Relaxed structures: Imma Zn2SnO4(100) [spinel (110)] on P21/c As2Se3(010)

2 cells of Zn2SnO4(100) on 2 of As2Se3(010), with [001] along [100]; the film is strained by −0.5% and −2.9% in the plane and +1.5% along its normal. The learned potential PET-MAD placed the film on the substrate, for up to three pairs of terminations. DFT then relaxed up to 6 Å on each side of the interface, with the rest of the substrate held and the rest of the film rigid, and the same atoms of each slab alone.

The interface (40 As, 128 O, 60 Se, 32 Sn and 64 Zn atoms), relaxed in r2SCAN+rVV10:
324
Lattice="8.6126 0 0 -0.1093 12.1222 0 0 0 64" pbc="T T F"
Se 2.314 10.37 7.407
Se 6.62 10.37 7.407
Se 2.379 4.961 7.563
Se 6.686 4.961 7.563
As 3.853 12.05 8.257
As 8.16 12.05 8.257
As 3.94 3.297 8.399
As 8.246 3.297 8.399
Se 0.331 7.639 8.456
Se 4.638 7.639 8.456
Se 2.532 1.573 9.396
Se 6.838 1.573 9.396
As 1.745 9.346 9.491
As 6.052 9.346 9.491
As 1.745 6.024 9.609
As 6.051 6.024 9.609
Se 0.171 11.004 10.315
Se 4.478 11.004 10.315
Se 0.216 4.325 10.492
Se 4.523 4.325 10.492
Se 4.123 7.921 12.392
Se 8.43 7.921 12.392
Se 4.177 1.185 12.676
Se 8.484 1.185 12.676
As 2.615 6.195 13.239
As 6.922 6.195 13.239
As 2.608 2.859 13.457
As 6.914 2.859 13.457
Se 1.806 10.65 13.504
Se 6.112 10.65 13.504
Se 4.013 4.589 14.464
Se 8.32 4.589 14.464
As 0.4 8.92 14.51
As 4.707 8.92 14.51
As 0.517 0.134 14.729
As 4.823 0.134 14.729
Se 1.97 7.246 15.291
Se 6.276 7.246 15.291
Se 2.025 1.86 15.576
Se 6.331 1.86 15.576
Se 2.172 10.262 17.382
Se 6.478 10.262 17.382
Se 2.227 4.877 17.667
Se 6.534 4.877 17.667
As 3.68 11.988 18.23
As 7.987 11.988 18.23
As 3.797 3.203 18.448
As 8.103 3.203 18.448
Se 0.184 7.533 18.495
Se 4.49 7.533 18.495
Se 2.392 1.472 19.455
Se 6.698 1.472 19.455
As 1.589 9.264 19.501
As 5.895 9.264 19.501
As 1.582 5.927 19.72
As 5.888 5.927 19.72
Se 0.02 10.938 20.282
Se 4.326 10.938 20.282
Se 0.074 4.201 20.567
Se 4.38 4.201 20.567
Se 4.123 7.921 22.373
Se 8.43 7.921 22.373
Se 4.177 1.185 22.658
Se 8.484 1.185 22.658
As 2.615 6.195 23.221
As 6.922 6.195 23.221
As 2.608 2.859 23.439
As 6.914 2.859 23.439
Se 1.806 10.65 23.486
Se 6.112 10.65 23.486
Se 4.013 4.589 24.446
Se 8.32 4.589 24.446
As 0.4 8.92 24.492
As 4.707 8.92 24.492
As 0.517 0.134 24.711
As 4.823 0.134 24.711
Se 1.97 7.246 25.273
Se 6.276 7.246 25.273
Se 2.025 1.86 25.558
Se 6.331 1.86 25.558
Se 2.169 4.894 27.746
Se 2.103 10.043 27.664
Se 6.771 4.94 27.768
Se 6.798 9.898 27.752
As 3.704 11.733 27.967
As 3.889 3.198 28.12
As 8.154 3.06 28.388
As 8.176 11.8 28.395
Se 4.513 7.421 28.916
Se 2.556 1.39 29.074
Se 6.657 1.315 29.306
As 5.995 5.67 29.919
As 5.919 9.146 29.856
Se 0.316 7.279 30.023
As 1.898 5.338 30.097
Se 4.4 11.072 30.25
Se 4.553 3.805 30.355
As 2.195 9.608 30.473
Se 0.23 3.576 30.624
Se 0.101 11.082 30.667
Zn 0.713 0.821 32.192
Zn 0.546 6.914 32.339
O 2.518 9.843 32.34
O 2.697 0.791 32.354
O 2.525 3.845 32.431
O 2.624 6.879 32.416
O 0.651 2.122 33.687
Sn 2.841 2.34 33.662
Sn 2.796 5.324 33.703
O 0.62 5.516 33.747
Sn 2.751 11.423 33.705
O 4.842 2.411 33.825
O 4.806 5.26 33.83
O 0.66 8.253 33.797
Sn 2.791 8.353 33.758
O 4.785 8.487 33.821
O 4.743 11.304 33.795
O 0.655 11.528 33.75
Zn 8.495 3.808 34.026
Zn 5.667 0.805 34.183
Zn 5.61 6.871 34.208
Zn 8.46 9.898 34.165
O 2.672 9.899 35.138
O 2.778 0.815 35.173
O 2.717 3.818 35.18
Zn 4.94 3.828 35.221
O 2.723 6.841 35.218
Zn 4.899 9.905 35.225
Zn 0.705 0.808 35.301
Zn 0.655 6.844 35.348
O 7.147 0.786 35.434
O 7.111 3.824 35.419
O 7.096 6.865 35.446
O 7.023 9.889 35.439
Zn 3.949 0.8 36.796
O 0.521 2.209 36.823
Sn 7.103 2.313 36.844
O 5.077 2.409 36.826
Zn 1.639 3.828 36.82
O 5.051 5.232 36.825
Sn 7.077 5.334 36.847
O 0.496 5.438 36.844
Zn 3.912 6.837 36.821
O 0.466 8.289 36.834
O 5.013 8.471 36.824
Zn 1.583 9.902 36.829
O 4.983 11.301 36.816
O 0.439 11.499 36.819
Sn 7.042 8.37 36.863
Sn 7.015 11.406 36.859
O 7.129 0.794 38.257
O 7.08 3.826 38.257
O 7.074 6.855 38.257
O 7.025 9.887 38.257
Zn 0.658 0.796 38.352
O 2.801 0.795 38.448
O 2.796 3.824 38.448
Zn 4.938 3.826 38.352
Zn 0.604 6.857 38.352
O 2.747 6.856 38.448
O 2.741 9.885 38.448
Zn 4.883 9.887 38.352
Zn 5.931 0.809 39.872
O 0.765 2.203 39.87
Sn 2.799 2.31 39.872
O 4.833 2.419 39.873
Zn 8.277 3.812 39.872
O 4.806 5.239 39.87
Sn 2.771 5.341 39.872
O 0.735 5.444 39.872
Zn 5.877 6.87 39.872
O 0.711 8.264 39.87
Sn 2.744 8.371 39.872
O 4.778 8.48 39.873
Zn 8.223 9.873 39.872
O 4.752 11.3 39.87
Sn 2.716 11.402 39.872
O 0.681 11.505 39.872
O 2.801 0.796 41.295
O 2.796 3.824 41.295
O 2.746 6.857 41.295
O 2.741 9.886 41.295
Zn 0.659 0.796 41.39
Zn 4.937 3.826 41.391
Zn 0.604 6.857 41.39
Zn 4.883 9.887 41.391
O 7.129 0.793 41.486
O 7.08 3.826 41.486
O 7.075 6.855 41.486
O 7.026 9.887 41.486
Zn 3.998 0.781 42.91
O 0.527 2.208 42.908
Sn 7.104 2.31 42.91
O 5.069 2.413 42.91
Zn 1.598 3.84 42.91
O 5.044 5.234 42.908
Sn 7.078 5.341 42.91
O 0.499 5.449 42.911
Zn 3.944 6.842 42.91
O 0.473 8.27 42.908
Sn 7.05 8.371 42.91
O 5.014 8.474 42.91
Zn 1.543 9.901 42.91
O 4.99 11.295 42.908
Sn 7.023 11.402 42.91
O 0.445 11.51 42.911
O 7.129 0.794 44.333
O 7.08 3.826 44.333
O 7.074 6.855 44.333
O 7.025 9.887 44.333
Zn 0.658 0.796 44.429
Zn 4.938 3.826 44.428
Zn 0.604 6.857 44.429
Zn 4.883 9.887 44.428
O 2.801 0.795 44.524
O 2.796 3.824 44.525
O 2.747 6.856 44.524
O 2.741 9.885 44.525
Zn 5.931 0.809 45.949
O 0.765 2.203 45.946
Sn 2.799 2.31 45.948
O 4.833 2.419 45.949
Zn 8.277 3.812 45.948
O 4.806 5.239 45.946
Sn 2.771 5.341 45.948
O 0.735 5.444 45.948
Zn 5.877 6.87 45.949
O 0.711 8.264 45.946
Sn 2.744 8.371 45.948
O 4.778 8.48 45.949
Zn 8.223 9.873 45.948
O 4.752 11.3 45.946
Sn 2.716 11.402 45.948
O 0.681 11.505 45.948
O 2.801 0.796 47.371
O 2.796 3.824 47.372
O 2.746 6.857 47.371
O 2.741 9.886 47.372
Zn 0.659 0.796 47.466
Zn 4.937 3.826 47.467
Zn 0.604 6.857 47.466
Zn 4.883 9.887 47.467
O 7.129 0.793 47.563
O 7.08 3.826 47.562
O 7.075 6.855 47.563
O 7.026 9.887 47.562
Zn 3.998 0.781 48.986
O 0.527 2.208 48.984
Sn 7.104 2.31 48.986
O 5.069 2.413 48.986
Zn 1.598 3.84 48.987
O 5.044 5.234 48.984
Sn 7.078 5.341 48.986
O 0.499 5.449 48.987
Zn 3.944 6.842 48.986
O 0.473 8.27 48.984
Sn 7.05 8.371 48.986
O 5.014 8.474 48.986
Zn 1.543 9.901 48.987
O 4.99 11.295 48.984
Sn 7.023 11.402 48.986
O 0.445 11.51 48.987
O 7.129 0.794 50.41
O 7.08 3.826 50.409
O 7.074 6.855 50.41
O 7.025 9.887 50.409
Zn 0.658 0.796 50.505
Zn 4.938 3.826 50.505
Zn 0.604 6.857 50.505
Zn 4.883 9.887 50.505
O 2.801 0.795 50.6
O 2.796 3.824 50.601
O 2.747 6.856 50.6
O 2.741 9.885 50.601
O 0.755 2.21 52.026
Sn 2.79 2.311 52.005
O 4.836 2.402 52.03
Sn 2.76 5.338 52.001
O 4.805 5.254 52.027
O 0.726 5.433 52.026
O 0.7 8.271 52.026
Sn 2.735 8.372 52.005
O 4.781 8.463 52.03
O 4.751 11.315 52.027
Sn 2.705 11.399 52.001
O 0.671 11.494 52.026
Zn 5.998 0.802 52.064
Zn 8.216 3.816 52.097
Zn 5.944 6.863 52.064
Zn 8.162 9.877 52.097
O 2.787 0.793 53.413
O 2.837 3.826 53.417
O 2.732 6.854 53.413
O 2.782 9.887 53.417
Zn 5.041 3.827 53.499
Zn 4.986 9.888 53.499
Zn 0.622 0.796 53.618
Zn 0.567 6.857 53.618
O 7.064 0.791 53.721
O 7.01 6.852 53.721
O 7.062 3.823 53.768
O 7.007 9.884 53.768
Zn 4.177 0.775 54.723
Zn 1.342 3.836 54.653
Zn 4.123 6.836 54.723
Zn 1.288 9.897 54.653
O 0.564 2.22 55.028
O 0.543 5.44 55.033
O 0.51 8.281 55.028
O 0.488 11.501 55.033
O 4.951 2.415 55.11
O 4.922 5.211 55.113
O 4.896 8.476 55.11
O 4.868 11.272 55.113
Sn 7.184 2.272 55.259
Sn 7.162 5.376 55.262
Sn 7.13 8.333 55.259
Sn 7.108 11.438 55.262
Zn 4.981 3.811 56.379
Zn 4.926 9.873 56.379
O 6.931 0.791 56.523
O 6.876 6.852 56.523
O 6.883 3.822 56.571
O 6.829 9.883 56.571

The strained slab of Imma Zn2SnO4(100) [spinel (110)] alone (128 O, 32 Sn and 64 Zn atoms), relaxed in r2SCAN+rVV10:
224
Lattice="8.6126 0 0 -0.1093 12.1222 0 0 0 38.4" pbc="T T F"
O 2.608 0.784 7.061
O 2.602 3.815 7.105
O 2.553 6.845 7.06
O 2.547 9.875 7.105
Zn 0.684 0.77 7.233
Zn 0.629 6.831 7.233
Sn 2.876 2.337 8.368
Sn 2.845 5.296 8.372
Sn 2.822 8.397 8.368
Sn 2.79 11.357 8.372
O 0.653 2.168 8.516
O 0.626 5.44 8.521
O 0.598 8.229 8.516
O 0.571 11.502 8.521
O 4.866 2.399 8.595
O 4.835 5.249 8.596
O 4.811 8.46 8.595
O 4.781 11.31 8.597
Zn 8.476 3.797 8.922
Zn 8.421 9.858 8.922
Zn 5.671 0.799 9.011
Zn 5.616 6.86 9.011
O 2.783 0.785 9.867
O 2.726 3.815 9.906
O 2.728 6.846 9.868
O 2.671 9.875 9.906
Zn 4.905 3.821 10.008
Zn 4.851 9.882 10.008
Zn 0.764 0.787 10.129
Zn 0.709 6.849 10.129
O 7.175 0.787 10.222
O 7.07 3.814 10.221
O 7.12 6.848 10.222
O 7.015 9.876 10.221
Zn 3.931 0.777 11.537
Zn 3.877 6.838 11.537
O 0.527 2.216 11.601
Sn 7.097 2.3 11.632
O 5.065 2.39 11.6
Zn 1.667 3.825 11.569
O 5.038 5.234 11.598
Sn 7.072 5.332 11.628
O 0.501 5.424 11.602
O 0.472 8.277 11.601
Sn 7.043 8.361 11.632
O 5.011 8.452 11.6
Zn 1.613 9.886 11.569
O 4.984 11.295 11.598
Sn 7.017 11.393 11.628
O 0.446 11.485 11.602
O 7.13 0.785 13.029
O 7.081 3.817 13.028
O 7.076 6.846 13.029
O 7.026 9.878 13.028
Zn 0.66 0.787 13.124
Zn 4.939 3.817 13.124
Zn 0.605 6.848 13.124
Zn 4.884 9.878 13.124
O 2.803 0.786 13.219
O 2.797 3.815 13.22
O 2.748 6.847 13.219
O 2.742 9.876 13.22
Zn 5.933 0.8 14.644
O 0.767 2.194 14.641
Sn 2.8 2.301 14.643
O 4.834 2.41 14.644
Zn 8.278 3.803 14.643
O 4.808 5.23 14.642
Sn 2.772 5.332 14.643
O 0.737 5.434 14.644
Zn 5.878 6.861 14.644
O 0.712 8.255 14.641
Sn 2.745 8.362 14.643
O 4.78 8.471 14.644
Zn 8.224 9.864 14.643
O 4.753 11.291 14.642
Sn 2.717 11.393 14.643
O 0.682 11.496 14.644
O 2.802 0.786 16.066
O 2.797 3.815 16.067
O 2.747 6.848 16.066
O 2.742 9.877 16.067
Zn 0.66 0.786 16.162
Zn 4.939 3.817 16.162
Zn 0.605 6.848 16.162
Zn 4.884 9.878 16.162
O 7.13 0.784 16.258
O 7.082 3.817 16.258
O 7.076 6.846 16.258
O 7.027 9.878 16.258
Zn 3.999 0.772 17.681
O 0.529 2.199 17.68
Sn 7.105 2.301 17.681
O 5.07 2.404 17.682
Zn 1.599 3.831 17.682
O 5.045 5.225 17.68
Sn 7.079 5.332 17.682
O 0.501 5.44 17.683
Zn 3.945 6.833 17.681
O 0.474 8.26 17.68
Sn 7.051 8.362 17.681
O 5.016 8.465 17.682
Zn 1.544 9.892 17.682
O 4.991 11.286 17.68
Sn 7.024 11.393 17.682
O 0.446 11.501 17.683
O 7.13 0.785 19.105
O 7.081 3.817 19.105
O 7.076 6.846 19.105
O 7.026 9.878 19.105
Zn 0.66 0.787 19.2
Zn 4.939 3.817 19.2
Zn 0.605 6.848 19.2
Zn 4.884 9.878 19.2
O 2.803 0.786 19.296
O 2.797 3.815 19.296
O 2.748 6.847 19.296
O 2.742 9.876 19.296
Zn 5.933 0.8 20.72
O 0.767 2.194 20.718
Sn 2.8 2.301 20.72
O 4.834 2.41 20.721
Zn 8.278 3.803 20.72
O 4.808 5.23 20.718
Sn 2.772 5.332 20.72
O 0.737 5.434 20.72
Zn 5.878 6.861 20.72
O 0.712 8.255 20.718
Sn 2.745 8.362 20.72
O 4.78 8.471 20.721
Zn 8.224 9.864 20.72
O 4.753 11.291 20.718
Sn 2.717 11.393 20.72
O 0.682 11.496 20.72
O 2.802 0.786 22.143
O 2.797 3.815 22.143
O 2.747 6.848 22.143
O 2.742 9.877 22.143
Zn 0.66 0.786 22.238
Zn 4.939 3.817 22.238
Zn 0.605 6.848 22.238
Zn 4.884 9.878 22.238
O 7.13 0.784 22.334
O 7.082 3.817 22.334
O 7.076 6.846 22.334
O 7.027 9.878 22.334
Zn 3.999 0.772 23.758
O 0.529 2.199 23.756
Sn 7.105 2.301 23.758
O 5.07 2.404 23.758
Zn 1.599 3.831 23.758
O 5.045 5.225 23.756
Sn 7.079 5.332 23.758
O 0.501 5.44 23.759
Zn 3.945 6.833 23.758
O 0.474 8.26 23.756
Sn 7.051 8.362 23.758
O 5.016 8.465 23.758
Zn 1.544 9.892 23.758
O 4.991 11.286 23.756
Sn 7.024 11.393 23.758
O 0.446 11.501 23.759
O 7.13 0.785 25.181
O 7.081 3.817 25.181
O 7.076 6.846 25.181
O 7.026 9.878 25.181
Zn 0.66 0.787 25.277
Zn 4.939 3.817 25.276
Zn 0.605 6.848 25.277
Zn 4.884 9.878 25.276
O 2.803 0.786 25.372
O 2.797 3.815 25.372
O 2.748 6.847 25.372
O 2.742 9.876 25.372
Zn 6 0.793 26.836
O 0.756 2.201 26.798
Sn 2.791 2.302 26.776
O 4.837 2.393 26.801
O 4.806 5.245 26.799
Sn 2.761 5.329 26.773
O 0.727 5.424 26.797
Zn 5.945 6.854 26.836
O 0.701 8.262 26.798
Sn 2.736 8.363 26.776
O 4.782 8.454 26.801
O 4.752 11.306 26.799
Sn 2.706 11.39 26.773
O 0.672 11.485 26.797
Zn 8.217 3.806 26.869
Zn 8.163 9.867 26.869
O 2.788 0.784 28.184
O 2.838 3.817 28.188
O 2.733 6.845 28.184
O 2.783 9.878 28.188
Zn 5.042 3.818 28.271
Zn 4.987 9.879 28.271
Zn 0.623 0.787 28.39
Zn 0.568 6.848 28.39
O 7.065 0.782 28.492
O 7.063 3.814 28.54
O 7.011 6.843 28.492
O 7.008 9.875 28.54
Zn 1.344 3.826 29.425
Zn 1.289 9.887 29.425
Zn 4.178 0.766 29.495
Zn 4.124 6.827 29.495
O 0.566 2.211 29.799
O 0.544 5.431 29.805
O 0.511 8.272 29.799
O 0.489 11.492 29.805
O 4.952 2.406 29.881
O 4.923 5.202 29.885
O 4.898 8.467 29.881
O 4.869 11.263 29.885
Sn 7.185 2.263 30.031
Sn 7.163 5.367 30.034
Sn 7.131 8.324 30.031
Sn 7.109 11.428 30.034
Zn 4.982 3.802 31.151
Zn 4.927 9.863 31.151
O 6.932 0.782 31.294
O 6.885 3.813 31.342
O 6.877 6.843 31.294
O 6.83 9.874 31.342

The interface (40 As, 128 O, 60 Se, 32 Sn and 64 Zn atoms), relaxed in r2SCAN+rVV10:
324
Lattice="8.6126 0 0 -0.1093 12.1222 0 0 0 64" pbc="T T F"
Se 2.314 10.37 7.545
Se 6.62 10.37 7.545
Se 2.379 4.961 7.7
Se 6.686 4.961 7.7
As 3.853 12.05 8.394
As 8.16 12.05 8.394
As 3.94 3.297 8.536
As 8.246 3.297 8.536
Se 0.331 7.639 8.593
Se 4.638 7.639 8.593
Se 2.532 1.573 9.533
Se 6.838 1.573 9.533
As 1.745 9.346 9.628
As 6.052 9.346 9.628
As 1.745 6.024 9.746
As 6.051 6.024 9.746
Se 0.171 11.004 10.452
Se 4.478 11.004 10.452
Se 0.216 4.325 10.629
Se 4.523 4.325 10.629
Se 4.123 7.921 12.529
Se 8.43 7.921 12.529
Se 4.177 1.185 12.813
Se 8.484 1.185 12.813
As 2.615 6.195 13.376
As 6.922 6.195 13.376
As 2.608 2.859 13.595
As 6.914 2.859 13.595
Se 1.806 10.65 13.641
Se 6.112 10.65 13.641
Se 4.013 4.589 14.601
Se 8.32 4.589 14.601
As 0.4 8.92 14.648
As 4.707 8.92 14.648
As 0.517 0.134 14.866
As 4.823 0.134 14.866
Se 1.97 7.246 15.429
Se 6.276 7.246 15.429
Se 2.025 1.86 15.713
Se 6.331 1.86 15.713
Se 2.172 10.262 17.52
Se 6.478 10.262 17.52
Se 2.227 4.877 17.805
Se 6.534 4.877 17.805
As 3.68 11.988 18.367
As 7.987 11.988 18.367
As 3.797 3.203 18.585
As 8.103 3.203 18.585
Se 0.184 7.533 18.632
Se 4.49 7.533 18.632
Se 2.392 1.472 19.592
Se 6.698 1.472 19.592
As 1.589 9.264 19.639
As 5.895 9.264 19.639
As 1.582 5.927 19.857
As 5.888 5.927 19.857
Se 0.02 10.938 20.42
Se 4.326 10.938 20.42
Se 0.074 4.201 20.704
Se 4.38 4.201 20.704
Se 4.123 7.921 22.511
Se 8.43 7.921 22.511
Se 4.177 1.185 22.796
Se 8.484 1.185 22.796
As 2.615 6.195 23.358
As 6.922 6.195 23.358
As 2.608 2.859 23.576
As 6.914 2.859 23.576
Se 1.806 10.65 23.623
Se 6.112 10.65 23.623
Se 4.013 4.589 24.583
Se 8.32 4.589 24.583
As 0.4 8.92 24.63
As 4.707 8.92 24.63
As 0.517 0.134 24.848
As 4.823 0.134 24.848
Se 1.97 7.246 25.411
Se 6.276 7.246 25.411
Se 2.025 1.86 25.695
Se 6.331 1.86 25.695
Se 2.299 10.375 27.521
Se 6.548 10.398 27.589
Se 6.773 4.957 27.655
Se 2.038 4.947 27.945
Se 4.547 7.654 28.426
As 8.532 3.506 28.538
As 3.782 12.073 28.477
As 8.06 12.115 28.456
As 3.666 3.418 28.637
Se 0.104 7.712 28.568
Se 6.594 1.596 29.306
Se 2.311 1.559 29.603
As 5.938 6.061 29.597
As 5.825 9.34 29.617
As 1.583 9.36 29.596
As 0.977 6.444 30.46
Se 4.323 10.969 30.537
Se 0.235 11.129 30.526
Se 4.497 4.486 30.734
Se 8.531 4.278 30.799
O 0.004 7.237 31.748
O 0.01 1.138 31.824
Zn 3.296 6.519 31.811
O 4.615 7.867 31.762
O 4.678 1.883 31.935
Sn 6.66 1.474 32.039
Sn 6.588 7.562 32.016
Zn 2.793 1.471 32.062
O 6.629 9.103 33.215
O 6.768 3.045 33.269
O 6.606 6.037 33.254
O 6.532 12.08 33.311
O 2.347 0.133 33.438
O 2.254 6.099 33.365
O 2.516 9.116 33.423
Zn 0.022 0.061 33.483
O 2.492 2.97 33.45
Zn 4.645 9.155 33.467
Zn 4.844 3.06 33.563
Zn 8.517 6.047 33.581
Sn 2.33 10.644 34.745
Zn 7.858 3.016 34.838
O 4.41 4.511 34.811
O 0.361 4.645 34.835
Sn 2.386 4.555 34.76
Sn 2.336 7.642 34.818
Zn 7.772 9.145 34.805
O 0.295 10.73 34.777
Zn 5.556 0.05 34.874
Zn 5.516 6.113 34.888
O 0.296 7.518 34.862
O 4.384 7.685 34.883
O 4.363 10.556 34.861
O 0.371 1.44 34.969
Sn 2.397 1.548 34.964
O 4.435 1.647 34.99
O 2.368 6.081 36.21
O 2.399 3.126 36.294
O 2.319 9.143 36.255
O 2.3 12.092 36.283
Zn 4.518 3.079 36.426
Zn 0.288 6.094 36.428
Zn 4.438 9.133 36.399
Zn 0.18 12.118 36.404
O 6.753 0.026 36.498
O 6.679 3.074 36.488
O 6.712 6.09 36.481
O 6.629 9.124 36.475
Zn 3.609 0.018 37.895
O 0.138 1.445 37.895
Sn 6.716 1.548 37.895
O 4.68 1.649 37.893
Zn 1.209 3.077 37.895
O 4.653 4.469 37.896
Sn 6.688 4.578 37.895
O 0.108 4.685 37.893
Zn 3.555 6.079 37.895
O 0.084 7.506 37.895
Sn 6.661 7.609 37.895
O 4.625 7.71 37.893
Zn 1.154 9.138 37.895
O 4.599 10.53 37.896
Sn 6.633 10.639 37.895
O 0.054 10.746 37.893
O 6.74 0.032 39.318
O 6.691 3.064 39.318
O 6.685 6.093 39.318
O 6.636 9.125 39.318
Zn 0.27 0.032 39.413
Zn 4.549 3.062 39.414
Zn 0.215 6.093 39.413
Zn 4.494 9.123 39.414
O 2.412 0.034 39.509
O 2.406 3.063 39.509
O 2.357 6.095 39.509
O 2.351 9.124 39.509
Zn 5.543 0.046 40.933
O 0.374 1.439 40.934
Sn 2.409 1.548 40.933
O 4.442 1.655 40.931
Zn 7.888 3.048 40.934
O 4.417 4.475 40.933
Sn 2.382 4.578 40.933
O 0.346 4.68 40.931
Zn 5.488 6.107 40.933
O 0.32 7.5 40.934
Sn 2.354 7.609 40.933
O 4.387 7.716 40.931
Zn 7.834 9.11 40.934
O 4.363 10.536 40.933
Sn 2.327 10.639 40.933
O 0.291 10.741 40.931
O 2.412 0.033 42.356
O 2.406 3.062 42.356
O 2.357 6.094 42.356
O 2.352 9.123 42.356
Zn 0.27 0.032 42.452
O 6.739 0.032 42.547
Zn 4.549 3.062 42.451
O 6.691 3.064 42.547
Zn 0.215 6.093 42.452
O 6.685 6.093 42.547
Zn 4.494 9.123 42.451
O 6.636 9.125 42.547
Zn 3.609 0.018 43.972
O 0.138 1.445 43.971
Sn 6.716 1.548 43.971
O 4.68 1.649 43.969
Zn 1.209 3.077 43.971
O 4.653 4.469 43.972
Sn 6.688 4.578 43.971
O 0.108 4.685 43.969
Zn 3.555 6.079 43.972
O 0.084 7.506 43.971
Sn 6.661 7.609 43.971
O 4.625 7.71 43.969
Zn 1.154 9.138 43.971
O 4.599 10.53 43.972
Sn 6.633 10.639 43.971
O 0.054 10.746 43.969
O 6.74 0.032 45.394
O 6.691 3.064 45.395
O 6.685 6.093 45.394
O 6.636 9.125 45.395
Zn 0.27 0.032 45.489
Zn 4.549 3.062 45.49
Zn 0.215 6.093 45.489
Zn 4.494 9.123 45.49
O 2.412 0.034 45.586
O 2.406 3.063 45.585
O 2.357 6.095 45.586
O 2.351 9.124 45.585
Zn 5.543 0.046 47.009
O 0.374 1.439 47.01
Sn 2.409 1.548 47.01
O 4.442 1.655 47.007
Zn 7.888 3.048 47.01
O 4.417 4.475 47.01
Sn 2.382 4.578 47.009
O 0.346 4.68 47.008
Zn 5.488 6.107 47.009
O 0.32 7.5 47.01
Sn 2.354 7.609 47.01
O 4.387 7.716 47.007
Zn 7.834 9.11 47.01
O 4.363 10.536 47.01
Sn 2.327 10.639 47.009
O 0.291 10.741 47.008
O 2.412 0.033 48.433
O 2.406 3.062 48.432
O 2.357 6.094 48.433
O 2.352 9.123 48.432
Zn 0.27 0.032 48.528
Zn 4.549 3.062 48.528
Zn 0.215 6.093 48.528
Zn 4.494 9.123 48.528
O 6.739 0.032 48.623
O 6.691 3.064 48.624
O 6.685 6.093 48.623
O 6.636 9.125 48.624
Zn 3.609 0.018 50.048
O 0.138 1.445 50.048
Sn 6.716 1.548 50.047
O 4.68 1.649 50.046
Zn 1.209 3.077 50.047
O 4.653 4.469 50.049
Sn 6.688 4.578 50.048
O 0.108 4.685 50.046
Zn 3.555 6.079 50.048
O 0.084 7.506 50.048
Sn 6.661 7.609 50.047
O 4.625 7.71 50.046
Zn 1.154 9.138 50.047
O 4.599 10.53 50.049
Sn 6.633 10.639 50.048
O 0.054 10.746 50.046
O 6.658 3.058 51.443
O 6.603 9.119 51.443
Zn 0.311 0.043 51.523
O 6.742 0.038 51.468
Zn 0.256 6.104 51.523
O 6.688 6.099 51.468
Zn 4.535 3.037 51.572
Zn 4.48 9.098 51.572
O 2.447 0.083 51.664
O 2.426 3.03 51.692
O 2.392 6.144 51.664
O 2.372 9.091 51.692
O 0.381 1.494 53.028
Zn 7.863 3.08 53.015
Sn 2.425 4.606 53.027
O 0.367 4.659 53.011
O 0.327 7.555 53.028
Zn 7.809 9.141 53.015
O 0.313 10.72 53.011
Sn 2.37 10.667 53.027
O 4.441 4.463 53.091
O 4.386 10.524 53.091
Zn 5.583 0.034 53.156
Sn 2.395 1.538 53.195
O 4.416 1.633 53.221
Zn 5.528 6.095 53.156
Sn 2.34 7.599 53.195
O 4.362 7.694 53.221
Zn 0.018 0.111 54.385
Zn -0.037 6.172 54.385
O 2.087 6.022 54.514
O 2.032 12.083 54.514
Zn 4.792 3.006 54.603
O 6.838 2.959 54.593
O 2.441 3.126 54.559
O 6.783 9.02 54.593
Zn 4.737 9.067 54.603
O 2.386 9.187 54.559
O 6.706 6.046 54.685
O 6.651 12.107 54.685
Zn 1.384 4.089 55.714
Zn 1.329 10.15 55.714
Sn 6.721 4.455 55.882
Sn 6.666 10.516 55.882
O 4.913 3.938 56.322
O 4.859 9.999 56.322
O -0.038 4.898 56.461
O -0.093 10.959 56.461
